Relaxed surfaces of LiCu3 (Pm-3m)

Miller indices refer to the conventional cell with roughly a = 3.6 Å. A slab's termination, or an adsorbate's site, needn't be the most stable one. Unless it was free, the lattice is the bulk crystal's, which may come from another functional.

A (111) slab with O added as an adsorbate (12 Cu, 4 Li and 1 O atoms), relaxed in RPBE with the first 8 atoms held:
17
Lattice="5.218 0 0 2.609 4.5189 0 0 0 20.5307" pbc="T T F"
Li 0 0 5.421
Cu 3.923 2.265 5.918
Cu 6.513 2.265 5.918
Cu 5.218 4.508 5.918
Cu 1.282 0.74 7.948
Cu 3.936 0.74 7.948
Cu 2.609 3.038 7.948
Li 5.218 3.013 8.007
Li 2.631 1.496 10.006
Cu 5.21 1.503 10.052
Cu 6.523 3.779 10.052
Cu 3.865 3.797 10.203
Cu 1.362 2.23 11.978
Cu 3.972 2.294 12.196
Cu 5.22 4.458 12.196
Li 2.621 4.514 13.156
O 3.677 0.894 13.4

A (111) slab with O added as an adsorbate (12 Cu, 4 Li and 1 O atoms), relaxed in RPBE with the first 8 atoms held:
17
Lattice="5.218 0 0 2.609 4.5189 0 0 0 20.5307" pbc="T T F"
Li 0 0 5.421
Cu 3.923 2.265 5.918
Cu 6.513 2.265 5.918
Cu 5.218 4.508 5.918
Cu 1.282 0.74 7.948
Cu 3.936 0.74 7.948
Cu 2.609 3.038 7.948
Li 5.218 3.013 8.007
Li 2.609 1.506 10.045
Cu 5.218 1.486 10.095
Cu 3.896 3.776 10.095
Cu 6.54 3.776 10.095
Cu 2.609 0.076 12.189
Cu 1.371 2.221 12.189
Cu 3.847 2.221 12.189
Li 0 0 12.888
O 5.218 3.013 13.279

A (111) slab with O added as an adsorbate (12 Cu, 4 Li and 1 O atoms), relaxed in RPBE with the first 8 atoms held:
17
Lattice="5.218 0 0 2.609 4.5189 0 0 0 20.5307" pbc="T T F"
Li 0 0 5.421
Cu 3.923 2.265 5.918
Cu 6.513 2.265 5.918
Cu 5.218 4.508 5.918
Cu 1.282 0.74 7.948
Cu 3.936 0.74 7.948
Cu 2.609 3.038 7.948
Li 5.218 3.013 8.007
Li 2.621 1.499 10.022
Cu 5.194 1.474 10.1
Cu 3.908 3.769 10.077
Cu 6.538 3.803 10.1
Cu 1.353 2.232 12.021
Cu 2.656 0.032 12.21
Cu 3.909 2.202 12.21
Li 2.672 4.482 13.303
O 4.234 3.581 13.457

A (111) slab (12 Cu and 4 Li atoms), relaxed in RPBE with the first 8 atoms held:
16
Lattice="5.218 0 0 2.609 4.5189 0 0 0 20.5307" pbc="T T F"
Li 0 0 5.421
Cu 3.923 2.265 5.918
Cu 6.513 2.265 5.918
Cu 5.218 4.508 5.918
Cu 1.282 0.74 7.948
Cu 3.936 0.74 7.948
Cu 2.609 3.038 7.948
Li 5.218 3.013 8.007
Li 2.61 1.506 10.012
Cu 5.219 1.484 10.077
Cu 3.895 3.777 10.077
Cu 6.542 3.776 10.077
Cu 2.609 0.014 12.106
Cu 1.317 2.252 12.106
Cu 3.902 2.252 12.106
Li 0 0 12.606

A (111) slab with CO added as an adsorbate (1 C, 12 Cu, 4 Li and 1 O atoms), relaxed in RPBE with the first 8 atoms held:
18
Lattice="5.218 0 0 2.609 4.5189 0 0 0 20.5307" pbc="T T F"
Li 0 0 5.421
Cu 3.923 2.265 5.918
Cu 6.513 2.265 5.918
Cu 5.218 4.508 5.918
Cu 1.282 0.74 7.948
Cu 3.936 0.74 7.948
Cu 2.609 3.038 7.948
Li 5.218 3.013 8.007
Li 2.608 1.508 9.987
Cu 5.217 1.48 10.106
Cu 3.888 3.782 10.106
Cu 6.546 3.782 10.106
Cu 3.922 2.269 12.143
Cu 6.509 2.269 12.142
Cu 5.215 4.509 12.143
Li 5.215 0.004 12.649
C 2.607 1.512 13.508
O 2.605 1.512 14.703

A (111) slab with CO added as an adsorbate (1 C, 12 Cu, 4 Li and 1 O atoms), relaxed in RPBE with the first 8 atoms held:
18
Lattice="5.218 0 0 2.609 4.5189 0 0 0 20.5307" pbc="T T F"
Li 0 0 5.421
Cu 3.923 2.265 5.918
Cu 6.513 2.265 5.918
Cu 5.218 4.508 5.918
Cu 1.282 0.74 7.948
Cu 3.936 0.74 7.948
Cu 2.609 3.038 7.948
Li 5.218 3.013 8.007
Li 2.612 1.503 10.045
Cu 5.222 1.475 10.071
Cu 3.895 3.775 10.067
Cu 6.551 3.776 10.072
Cu 2.615 0.015 12.144
Cu 1.325 2.245 12.137
Cu 3.901 2.244 12.143
Li 2.613 4.515 12.655
C 5.2 3.023 13.537
O 5.217 3.01 14.727

A (111) slab with CO added as an adsorbate (1 C, 12 Cu, 4 Li and 1 O atoms), relaxed in RPBE with the first 8 atoms held:
18
Lattice="5.218 0 0 2.609 4.5189 0 0 0 20.5307" pbc="T T F"
Li 0 0 5.421
Cu 3.923 2.265 5.918
Cu 6.513 2.265 5.918
Cu 5.218 4.508 5.918
Cu 1.282 0.74 7.948
Cu 3.936 0.74 7.948
Cu 2.609 3.038 7.948
Li 5.218 3.013 8.007
Li 2.608 1.466 10.013
Cu 5.217 1.468 10.048
Cu 3.903 3.779 10.105
Cu 6.531 3.78 10.107
Cu 1.325 2.134 12.042
Cu 3.891 2.132 12.042
Cu 5.216 4.41 12.215
Li 2.608 4.414 12.527
C 5.201 4.174 14.052
O 5.194 4.081 15.21
